Relaxed surfaces of BiGaO3 (Pnma)

Miller indices refer to the conventional cell with roughly a = 5.6 Å, b = 7.7 Å, c = 5.4 Å. A slab's termination, or an adsorbate's site, needn't be the most stable one. Unless it was free, the lattice is the bulk crystal's, which may come from another functional.

A (010) slab (8 Bi, 8 Ga and 24 O atoms), relaxed in r2SCAN with the first 16 atoms held:
40
Lattice="5.4077 0 0 0 5.5737 0 0 0 29.9468" pbc="T T F"
O 3.788 1.136 12.716
O 4.324 3.923 12.716
Ga 0 0 13.038
Ga 2.704 2.787 13.038
O 1.084 1.651 13.359
O 1.62 4.438 13.359
Bi 2.666 0.264 14.973
O 3.171 2.658 14.973
Bi 0.038 3.05 14.973
O 4.941 5.445 14.973
O 1.084 1.651 16.587
O 1.62 4.438 16.587
Ga 0 0 16.909
Ga 2.704 2.787 16.909
O 3.788 1.136 17.231
O 4.324 3.923 17.231
Bi 2.311 0.5 6.808
O 4.32 0.117 7.051
O 2.229 2.452 7.54
O 1.521 5.413 8.68
Ga 5.069 5.469 8.706
Ga 3.046 2.711 9.101
O 4.305 3.99 9.487
O 4.093 1.249 9.612
O 2.24 2.916 10.873
Bi 2.66 5.315 11.014
O 0.521 0.191 11.204
Bi 5.374 2.443 11.182
O 2.183 2.977 18.743
Bi 2.737 5.23 18.765
Bi 0.044 2.528 18.933
O 0.464 0.129 19.074
O 4.019 4.036 20.334
O 3.807 1.203 20.46
Ga 5.065 5.498 20.846
Ga 3.042 2.682 21.24
O 1.183 2.626 21.267
O 0.474 5.239 22.406
O 3.791 2.904 22.896
Bi 0.393 3.287 23.139

A (010) slab (8 Bi, 8 Ga and 24 O atoms), relaxed in r2SCAN with the first 14 atoms held:
40
Lattice="5.4077 0 0 0 5.5737 0 0 0 28.3329" pbc="T T F"
O 3.788 1.136 12.716
O 4.324 3.923 12.716
Ga 0 0 13.038
Ga 2.704 2.787 13.038
O 1.084 1.651 13.359
O 1.62 4.438 13.359
Bi 2.666 0.264 14.973
O 3.171 2.658 14.973
Bi 0.038 3.05 14.973
O 4.941 5.445 14.973
O 1.084 1.651 16.587
O 1.62 4.438 16.587
Ga 0 0 16.909
Ga 2.704 2.787 16.909
O 3.214 2.558 7.257
O 4.898 5.345 7.257
Bi 2.772 0.349 7.384
Bi 5.339 3.136 7.384
O 1.08 1.614 8.735
O 1.624 4.401 8.735
Ga 0.006 0.005 9.158
Ga 2.698 2.792 9.158
O 3.646 0.939 9.31
O 4.466 3.726 9.31
O 0.413 0.097 11.064
O 2.29 2.884 11.064
Bi 0.018 2.508 11.339
Bi 2.685 5.295 11.339
O 3.686 1.013 16.963
O 4.425 3.8 16.963
O 0.331 0.16 18.805
O 2.373 2.947 18.805
Bi 0.005 2.516 19.13
Bi 2.699 5.303 19.13
O 3.923 1.265 20.547
O 4.189 4.052 20.547
Ga 2.654 2.733 20.731
Ga 0.05 5.519 20.731
O 1.127 1.61 20.882
O 1.577 4.397 20.882

A (120) slab (16 Bi, 16 Ga and 48 O atoms), relaxed in r2SCAN:
80
Lattice="5.4077 0 0 0 13.5729 0 0 0 26.9443" pbc="T T F"
O 0.013 1.175 7.051
O 0.817 7.976 7.535
Bi 0.129 12.692 7.519
Bi 0.079 5.776 7.748
O 2.232 12.725 7.955
Ga 0.312 2.592 8.104
O 1.624 3.894 8.055
O 3.324 6.297 8.085
O 3.472 9.94 8.129
Ga 5.182 9.266 8.283
O 4.448 3.836 8.721
O 0.802 10.664 8.883
Bi 2.499 7.933 9.173
Ga 2.552 11.28 9.243
Ga 2.818 4.67 9.303
Bi 2.862 0.867 9.37
O 4.527 12.883 9.485
O 0.595 1.673 9.718
O 0.97 6.059 9.723
O 4.78 8.394 9.906
O 1.833 12.927 10.494
O 3.731 5.797 10.606
Ga 0.121 0.183 11.009
O 2.282 3.687 11.021
O 3.034 10.442 10.979
Bi 0.095 3.345 11.134
Ga 5.206 6.957 11.064
Bi 5.231 10.4 11.246
O 3.851 1.324 11.403
O 1.059 8.407 12.012
O 1.043 1.496 12.216
O 3.806 7.743 12.341
O 5.044 12.475 12.357
Ga 2.715 2.409 12.614
Bi 2.761 5.614 12.559
O 0.285 5.93 12.71
Ga 2.667 9.227 12.661
Bi 2.71 12.766 12.927
O 4.098 3.62 13.163
O 4.417 10.058 13.4
O 1.713 10.702 13.544
O 1.394 3.566 13.782
Bi 0.006 7.993 14.017
O 2.989 1.257 14.234
Ga 0.012 4.777 14.33
Ga 5.37 11.533 14.283
Bi 0.058 1.573 14.385
O 2.34 8.285 14.588
O 1.102 13.016 14.603
O 3.747 5.691 14.728
O 3.763 12.353 14.932
O 1.147 5.862 15.541
Bi 2.527 10.359 15.699
Bi 2.799 3.842 15.81
Ga 2.502 0.229 15.88
O 4.986 3.5 15.923
Ga 2.825 7.004 15.936
O 0.33 10.317 15.966
O 1.028 1.39 16.339
O 4.537 7.832 16.451
O 2.076 12.366 17.039
O 3.674 1.128 17.221
O 3.299 5.514 17.226
O 1.823 7.877 17.459
Ga 0.114 2.516 17.642
Bi 0.158 6.32 17.574
Ga 5.255 9.479 17.701
Bi 5.203 12.826 17.771
O 3.506 10.095 18.061
O 1.744 3.351 18.223
Ga 2.478 11.493 18.662
Ga 3.016 4.595 18.84
O 0.768 10.82 18.815
O 0.62 0.89 18.859
O 4.328 3.293 18.89
O 4.936 8.034 18.989
Bi 2.783 1.41 19.196
Bi 2.833 8.067 19.426
O 3.521 12.783 19.41
O 2.717 6.012 19.894

A (110) slab (12 Bi, 12 Ga and 36 O atoms), relaxed in r2SCAN:
60
Lattice="5.4077 0 0 0 9.5408 0 0 0 28.4588" pbc="T T F"
Bi 2.675 7.979 7.225
O 2.792 0.576 7.426
O 0.524 7.903 7.587
O 2.046 5.74 7.909
Ga 0.443 6.35 8.629
Ga 2.662 1.613 8.872
O 3.578 7.684 9.209
O 4.976 4.887 9.358
Bi 5.291 9.325 9.492
O 1.662 3.007 9.561
O 4.238 2.084 9.797
Bi 2.855 5.017 9.797
O 2.032 0.301 10.101
O 0.911 7.355 10.198
Ga 0.078 3.325 10.616
Ga 2.632 8.165 10.919
O 4.361 9.076 11.536
O 3.191 6.518 11.811
Bi 2.846 1.692 11.907
O 3.896 3.811 11.913
O 1.082 4.576 11.947
O 0.493 1.91 12.061
Bi 0.045 6.716 12.324
O 1.629 8.764 12.478
Ga 2.731 5.013 13.003
Ga 0.102 0.227 13.091
Bi 0.049 3.33 13.839
O 3.916 1.109 13.858
O 2.326 3.46 14.214
O 4.311 5.489 14.183
O 5.029 8.164 14.245
O 1.607 6.135 14.276
O 1.213 0.975 14.601
Bi 2.752 8.294 14.619
Ga 2.806 1.857 15.367
Ga 0.027 6.611 15.455
O 4.333 2.86 15.981
Bi 2.748 4.908 16.135
O 3.197 0.174 16.398
O 3.786 7.048 16.512
O 1.192 7.813 16.546
Bi 0.142 0.391 16.552
O 0.488 5.106 16.648
O 1.657 2.548 16.923
Ga 5.336 3.46 17.539
Ga 2.782 8.299 17.842
O 3.615 4.269 18.261
O 4.736 1.782 18.358
O 1.534 -0.001 18.661
Bi 0.151 6.607 18.662
O 4.366 8.617 18.898
Bi 2.587 2.299 18.967
O 2.272 6.737 19.101
O 0.874 3.94 19.249
Ga 5.366 0.471 19.587
Ga 3.147 5.275 19.829
O 4.75 5.884 20.55
O 3.228 3.721 20.872
O 0.088 1.507 21.033
Bi 5.379 3.646 21.234

A (100) slab (8 Bi, 8 Ga and 24 O atoms), relaxed in r2SCAN with the first 16 atoms held:
40
Lattice="5.4077 0 0 0 7.7434 0 0 0 25.0923" pbc="T T F"
Bi 2.741 1.936 10.889
O 4.941 5.808 11.024
Ga 0 0 11.153
Ga 0 3.872 11.153
O 0.467 1.936 11.281
Bi 2.666 5.808 11.416
O 3.788 0.322 12.289
O 3.788 3.55 12.289
O 1.084 4.194 12.804
O 1.084 7.421 12.804
Bi 5.37 1.936 13.676
O 3.171 5.808 13.811
Ga 2.704 0 13.94
Ga 2.704 3.872 13.94
O 2.237 1.936 14.068
Bi 0.038 5.808 14.203
O 1.073 4.031 7.382
O 1.073 7.584 7.382
Bi 0.126 1.936 7.809
O 3.227 5.808 8.193
O 2.138 1.936 8.525
Ga 2.585 3.97 8.496
Bi 0.032 5.808 8.47
Ga 2.585 7.645 8.496
O 4.307 0.396 9.324
O 4.307 3.476 9.324
O 1.643 4.18 10.135
O 1.643 7.435 10.135
O 4.347 0.309 14.957
O 4.347 3.563 14.957
O 1.603 4.268 15.768
O 1.603 7.348 15.768
Ga 5.289 0.098 16.596
Bi 2.736 1.936 16.622
Ga 5.289 3.774 16.596
O 4.842 5.808 16.567
O 0.523 1.936 16.9
Bi 2.83 5.808 17.283
O 3.776 0.16 17.71
O 3.776 3.712 17.71
